Relaxed structures: Pmc21 ScAlN2(110) [wurtzite (10-10)] on P-4m2 InGaP2(100) [zincblende (110)]

2 cells of ScAlN2(110) on 3 of InGaP2(100), with [1-10] along [011]; the film is strained by +2.7% and −0.8% in the plane and −1.5% along its normal. The learned potential PET-MAD placed the film on the substrate, for up to three pairs of terminations. DFT then relaxed up to 6 Å on each side of the interface, with the rest of the substrate held and the rest of the film rigid, and the same atoms of each slab alone.

The interface (28 Al, 18 Ga, 18 In, 56 N, 36 P and 28 Sc atoms), relaxed in r2SCAN+rVV10:
184
Lattice="3.9847 5.7092 0 -7.9693 5.7092 0 0 0 56" pbc="T T F"
P -1.998 3.951 6.944
P 1.987 3.951 6.944
P -1.998 9.66 6.944
In -3.991 5.305 7.511
In -0.006 5.305 7.511
In -3.991 11.014 7.511
P 0.001 1.534 9.084
Ga -1.99 2.845 9.054
P -3.984 7.243 9.084
P 0.001 7.243 9.084
Ga -5.975 8.554 9.054
Ga -1.99 8.554 9.054
P -1.993 4.134 11.084
P 1.992 4.134 11.084
In -3.984 5.697 11.116
In 0.001 5.697 11.116
P -1.993 9.843 11.084
In -3.984 11.406 11.116
P 0 1.548 13.085
Ga -1.992 2.855 13.085
Ga 1.992 2.855 13.085
P -3.985 7.257 13.085
P 0 7.257 13.085
Ga -1.992 8.564 13.085
In 0 0 15.077
P -1.992 4.161 15.077
P 1.992 4.161 15.077
In -3.985 5.709 15.077
In 0 5.709 15.077
P -1.992 9.87 15.077
P 0 1.548 17.069
Ga -1.992 2.855 17.069
Ga 1.992 2.855 17.069
P -3.985 7.257 17.069
P 0 7.257 17.069
Ga -1.992 8.564 17.069
In 0 0 19.062
P -1.992 4.161 19.062
P 1.992 4.161 19.062
In -3.985 5.709 19.062
In 0 5.709 19.062
P -1.992 9.87 19.062
P 0 1.548 21.054
Ga -1.992 2.855 21.054
Ga 1.992 2.855 21.054
P -3.985 7.257 21.054
P 0 7.257 21.054
Ga -1.992 8.564 21.054
In 0 0 23.046
P -1.992 4.161 23.046
P 1.992 4.161 23.046
In -3.985 5.709 23.046
In 0 5.709 23.046
P -1.992 9.87 23.046
Ga -1.983 2.786 24.938
P -0.034 7.305 24.963
Ga -5.94 8.545 25.024
P 0.043 1.513 25.148
P -3.976 7.244 25.063
Ga -2.014 8.617 25.123
P -2.062 4.183 26.771
In -0.036 5.627 26.795
P 2.056 4.288 26.909
In -4.094 5.701 27.071
In -7.846 5.76 27.279
P -1.993 9.734 27.308
Ga -2.061 2.998 28.732
P 0.168 6.911 28.869
Ga 1.932 3.322 29.007
P -4.252 7.332 29.104
Ga -1.918 7.897 29.173
P 0.024 1.792 29.299
N 2.192 4.321 30.795
Sc -5.946 5.93 30.907
N 0.008 1.344 30.981
Al -0.332 6.259 31.123
N -1.759 7.505 31.121
Sc -2.547 3.36 31.231
Al -4.349 8.906 31.225
N -4.217 4.538 31.439
Sc 0.708 3.238 31.845
Al 2.621 5.981 31.809
N 1.113 7.095 31.926
N -3.032 10.016 31.857
N -0.988 4.632 31.966
Sc -3.19 6.239 31.981
N -5.025 7.401 32.112
Al -1.449 9.018 32.112
N 2.879 5.807 33.795
N 1.116 3.113 33.872
Al -1.316 4.788 33.896
Sc 0.692 7.464 33.895
Al -5.376 7.63 33.941
Sc -3.32 10.363 33.881
N -2.774 5.984 33.967
N -1.136 8.688 33.96
N -4.003 8.607 34.75
Sc -0.256 1.87 34.784
N -1.976 3.186 34.809
Sc -4.212 4.749 34.776
Al 1.604 4.691 34.785
N 0.04 5.725 34.761
N -5.986 6.045 34.84
Al -2.406 7.577 34.843
Al -2.321 3.38 36.73
N 1.884 4.458 36.708
Sc -0.315 6.086 36.73
Al -6.306 6.234 36.73
N -2.1 7.313 36.708
Sc -4.3 8.941 36.73
N 0.189 1.715 36.788
N -3.795 4.569 36.788
N -0.966 4.329 37.599
N -4.951 7.183 37.599
Al 0.626 3.318 37.655
Al -3.359 6.173 37.655
Sc 2.76 6.202 37.654
N 1.014 7.511 37.673
Sc -1.225 9.056 37.654
N -2.971 10.365 37.673
N 0.929 3.09 39.562
Sc -1.27 4.718 39.584
N -3.056 5.944 39.562
N 3.219 6.056 39.642
Sc -5.255 7.572 39.584
Al 0.708 7.72 39.583
N -0.766 8.91 39.642
Al -3.277 10.575 39.583
Al -0.33 1.95 40.508
N -1.921 2.96 40.453
Al -4.314 4.804 40.508
Sc 1.804 4.833 40.508
N -5.906 5.815 40.453
N 0.059 6.142 40.527
Sc -2.18 7.688 40.508
N -3.926 8.997 40.527
N -0.026 1.721 42.416
Sc -2.226 3.349 42.438
N -4.011 4.576 42.416
Sc -6.21 6.204 42.438
Al -0.247 6.352 42.437
Al -4.232 9.206 42.437
N 2.263 4.687 42.496
N -1.721 7.542 42.496
N 1.108 7.301 43.307
N -2.876 10.155 43.307
Sc 0.849 3.465 43.362
N -0.896 4.773 43.38
Sc -3.136 6.319 43.362
Al 2.7 6.29 43.362
N -4.881 7.628 43.38
Al -1.285 9.145 43.362
Al -1.208 4.954 45.286
N 2.991 6.033 45.259
Sc 0.796 7.655 45.302
Al -5.193 7.809 45.286
N -0.993 8.888 45.259
Sc -3.189 10.51 45.302
N 1.288 3.282 45.359
N -2.697 6.137 45.359
Sc -0.133 2.039 46.167
N -1.839 3.37 46.193
Sc -4.117 4.893 46.167
Al 1.726 4.914 46.173
N 0.132 5.903 46.166
N -5.824 6.224 46.193
Al -2.258 7.768 46.173
N -3.852 8.758 46.166
N 2.043 4.679 48.094
N -1.942 7.534 48.094
N 0.325 1.837 48.196
Al -2.146 3.533 48.159
N -3.659 4.692 48.196
Sc -0.181 6.256 48.191
Al -6.13 6.388 48.159
Sc -4.166 9.111 48.191
Al 0.67 3.567 48.664
Al -3.315 6.421 48.664
N 1.253 7.605 48.896
N -2.731 10.46 48.896
N -0.808 4.492 49.02
N -4.792 7.346 49.02
Sc 2.837 6.404 49.069
Sc -1.147 9.258 49.069

The strained slab of Pmc21 ScAlN2(110) [wurtzite (10-10)] alone (28 Al, 56 N and 28 Sc atoms), relaxed in r2SCAN+rVV10:
112
Lattice="3.9847 5.7092 0 -7.9693 5.7092 0 0 0 32" pbc="T T F"
Sc -2.372 3.217 6.985
N 2.184 4.471 7.049
Sc -6.355 6.071 6.985
N -1.8 7.326 7.049
N -0.025 1.46 7.164
N -4.01 4.316 7.164
Al -0.443 6.221 7.383
Al -4.428 9.075 7.383
Sc 0.745 3.274 7.861
N -1.017 4.541 7.95
Sc -3.239 6.129 7.861
Al 2.623 6.067 7.896
N 1.058 7.139 7.852
N -5.001 7.396 7.95
Al -1.362 8.922 7.896
N -2.927 9.993 7.853
N 1.187 3.104 9.888
Al -1.345 4.764 9.872
N 2.893 5.827 9.857
N -2.798 5.959 9.888
Sc 0.709 7.5 9.875
Al -5.329 7.619 9.872
N -1.092 8.682 9.857
Sc -3.276 10.355 9.875
Sc -0.216 1.876 10.74
Sc -4.2 4.73 10.739
N 0.029 5.731 10.692
N -3.956 8.586 10.692
N -1.96 3.184 10.785
Al 1.618 4.698 10.759
N -5.945 6.038 10.785
Al -2.366 7.553 10.759
N 0.212 1.706 12.743
Al -2.299 3.371 12.684
N 1.907 4.449 12.663
N -3.773 4.561 12.743
Sc -0.293 6.077 12.685
Al -6.283 6.226 12.684
N -2.078 7.304 12.663
Sc -4.277 8.932 12.685
Al 0.648 3.31 13.61
N -0.943 4.32 13.554
Al -3.337 6.164 13.61
Sc 2.782 6.193 13.609
N -4.928 7.175 13.554
N 1.037 7.502 13.628
Sc -1.203 9.048 13.609
N -2.948 10.357 13.628
N 0.952 3.081 15.517
Sc -1.248 4.709 15.539
N -3.033 5.936 15.517
Sc -5.233 7.564 15.539
Al 0.731 7.712 15.538
Al -3.254 10.566 15.538
N 3.241 6.047 15.597
N -0.743 8.901 15.597
N -1.899 2.951 16.408
N -5.883 5.806 16.408
Al -0.307 1.941 16.463
Al -4.292 4.796 16.463
Sc 1.827 4.824 16.463
N 0.081 6.133 16.482
Sc -2.158 7.679 16.463
N -3.903 8.988 16.482
N -0.004 1.712 18.37
Sc -2.203 3.34 18.392
N -3.988 4.567 18.37
Sc -6.188 6.195 18.392
Al -0.225 6.343 18.392
Al -4.209 9.197 18.392
N 2.286 4.678 18.45
N -1.699 7.533 18.45
Sc 0.872 3.456 19.317
N -0.874 4.765 19.335
Sc -3.113 6.31 19.317
Al 2.722 6.282 19.317
N 1.131 7.292 19.261
N -4.858 7.619 19.335
Al -1.262 9.136 19.317
N -2.854 10.146 19.261
Al -1.186 4.945 21.241
N 3.014 6.025 21.214
Al -5.17 7.8 21.241
N -0.971 8.879 21.214
N 1.31 3.273 21.314
N -2.674 6.128 21.314
Sc 0.818 7.647 21.257
Sc -3.166 10.501 21.257
Sc -0.11 2.03 22.121
N -1.817 3.361 22.148
Sc -4.095 4.884 22.121
Al 1.749 4.905 22.128
N 0.155 5.894 22.121
N -5.801 6.216 22.148
Al -2.236 7.76 22.128
N -3.83 8.749 22.121
N 2.066 4.67 24.049
N -1.919 7.525 24.049
Al -2.123 3.524 24.114
Sc -0.159 6.247 24.145
Al -6.108 6.379 24.114
Sc -4.143 9.102 24.145
N 0.348 1.828 24.151
N -3.637 4.683 24.151
Al 0.693 3.558 24.618
Al -3.292 6.413 24.618
N 1.276 7.596 24.851
N -2.709 10.451 24.851
N -0.785 4.483 24.975
Sc 2.86 6.395 25.023
N -4.77 7.337 24.975
Sc -1.125 9.249 25.023
